Relaxed crystal structures

LaAlN2 (Pbca), no spin, relaxed in r2SCAN:
{"group": "Pbca", "cell": {"a": 5.397, "b": 10.683, "c": 15.797}, "sites": [["La", "8c", 0.7605, 0.0097, 0.0633], ["La", "8c", 0.8395, 0.2703, 0.1857], ["Al", "8c", 0.2415, 0.0126, 0.1893], ["Al", "8c", 0.3023, 0.2691, 0.0644], ["N", "8c", 0.6321, 0.2985, 0.0311], ["N", "8c", 0.1468, 0.4299, 0.0886], ["N", "8c", 0.0939, 0.4634, 0.2895], ["N", "8c", 0.2766, 0.1863, 0.1699]]}

YAl7N8 (P3m1), relaxed in r2SCAN:
{"group": "P3m1", "cell": {"a": 6.401, "c": 5.075}, "sites": [["Y", "1a", 0, 0, 0], ["Al", "3d", 0.4981, 0.5019, 0.0017], ["Al", "3d", 0.1721, 0.8279, 0.5101], ["Al", "1c", "2/3", "1/3", 0.5002], ["N", "1a", 0, 0, 0.4506], ["N", "3d", 0.5009, 0.4991, 0.3805], ["N", "3d", 0.1849, 0.8151, 0.8762], ["N", "1c", "2/3", "1/3", 0.8835]]}

ScAl4N5 (Cmc21), no spin, relaxed in r2SCAN:
{"group": "Cmc2_1", "cell": {"a": 16.128, "b": 5.507, "c": 4.985}, "sites": [["Sc", "4a", 0, 0.3194, 0], ["Al", "8b", 0.1061, 0.8356, 0.0178], ["Al", "8b", 0.2035, 0.3327, 0.0166], ["N", "4a", 0, 0.3041, 0.4342], ["N", "8b", 0.1113, 0.8428, 0.3955], ["N", "8b", 0.2004, 0.3389, 0.3984]]}

AlN (P3m1), no spin, relaxed in r2SCAN:
{"group": "P3m1", "cell": {"a": 3.089, "c": 24.972}, "sites": [["Al", "1a", 0, 0, -0.0094], ["N", "1c", "2/3", "1/3", 0.0624], ["Al", "1b", "1/3", "2/3", 0.0885], ["N", "1b", "1/3", "2/3", 0.1642], ["Al", "1c", "2/3", "1/3", 0.1884], ["N", "1c", "2/3", "1/3", 0.2642], ["Al", "1b", "1/3", "2/3", 0.2885], ["N", "1b", "1/3", "2/3", 0.3643], ["Al", "1c", "2/3", "1/3", 0.3886], ["N", "1c", "2/3", "1/3", 0.4644], ["Al", "1b", "1/3", "2/3", 0.4887], ["N", "1b", "1/3", "2/3", 0.5645], ["Al", "1c", "2/3", "1/3", 0.5888], ["N", "1c", "2/3", "1/3", 0.6646], ["Al", "1b", "1/3", "2/3", 0.6889], ["N", "1b", "1/3", "2/3", 0.7647], ["Al", "1c", "2/3", "1/3", 0.789], ["N", "1c", "2/3", "1/3", 0.8648], ["Al", "1b", "1/3", "2/3", 0.8891], ["N", "1b", "1/3", "2/3", 0.9653]]}

ScAl7N8 (Pm), relaxed in r2SCAN:
{"group": "Pm", "cell": {"a": 5.444, "b": 3.139, "c": 10.354, "beta": 80}, "sites": [["Sc", "1a", 0, 0, 0.0934], ["Al", "1b", 0.5034, 0.5, 0.0891], ["N", "1a", 0.9315, 0, 0.299], ["N", "1b", 0.4374, 0.5, 0.2807], ["Al", "1a", 0.5791, 0, 0.3472], ["Al", "1b", 1.0843, 0.5, 0.3511], ["N", "1a", 0.517, 0, 0.5334], ["N", "1b", 1.0237, 0.5, 0.5356], ["Al", "1a", 0.835, 0, 0.5891], ["Al", "1b", 0.3341, 0.5, 0.5949], ["N", "1a", 0.7731, 0, 0.7741], ["N", "1b", 0.2726, 0.5, 0.7811], ["Al", "1a", 0.4242, 0, 0.8381], ["Al", "1b", 0.9171, 0.5, 0.8331], ["N", "1a", 0.3752, 0, 0.025], ["N", "1b", 0.8414, 0.5, 0.0181]]}

Al4Si3N8 (P3m1), relaxed in r2SCAN:
{"group": "P3m1", "cell": {"a": 6.034, "c": 4.961}, "sites": [["Al", "3d", 0.4968, 0.5032, 0.985], ["Si", "3d", 0.1644, 0.8356, 0.5185], ["Al", "1c", "2/3", "1/3", 0.5041], ["N", "1a", 0, 0, 0.4126], ["N", "3d", 0.4936, 0.5064, 0.38], ["N", "3d", 0.1739, 0.8261, 0.8526], ["N", "1c", "2/3", "1/3", 0.8785]]}

ScAl16N17 (Cmc21), relaxed in r2SCAN:
{"group": "Cmc2_1", "cell": {"a": 53.482, "b": 5.411, "c": 4.98}, "sites": [["Sc", "4a", 0, 0.3166, -0.001], ["Al", "8b", 0.0324, 0.8345, 0.0169], ["Al", "8b", 0.0618, 0.3324, 0.016], ["Al", "8b", 0.0904, 0.8332, 0.016], ["Al", "8b", 0.1196, 0.3334, 0.0162], ["Al", "8b", 0.1485, 0.8335, 0.0162], ["Al", "8b", 0.1775, 0.3335, 0.0162], ["Al", "8b", 0.2065, 0.8335, 0.0162], ["Al", "8b", 0.2355, 0.3335, 0.0162], ["N", "4a", 0, 0.3017, 0.4338], ["N", "8b", 0.0338, 0.84, 0.394], ["N", "8b", 0.0612, 0.3363, 0.3971], ["N", "8b", 0.0907, 0.8344, 0.3979], ["N", "8b", 0.1195, 0.3342, 0.398], ["N", "8b", 0.1486, 0.8341, 0.398], ["N", "8b", 0.1775, 0.334, 0.398], ["N", "8b", 0.2065, 0.834, 0.398], ["N", "8b", 0.2355, 0.334, 0.398]]}

ScAlN2 (Pna21), relaxed in HSEsol:
{"group": "Pna2_1", "cell": {"a": 5.768, "b": 6.793, "c": 4.812}, "sites": [["Sc", "4a", 0.0927, 0.1246, 0], ["Al", "4a", 0.0752, 0.6263, 0.022], ["N", "4a", 0.061, 0.61, 0.4133], ["N", "4a", 0.0986, 0.14, 0.4469]]}
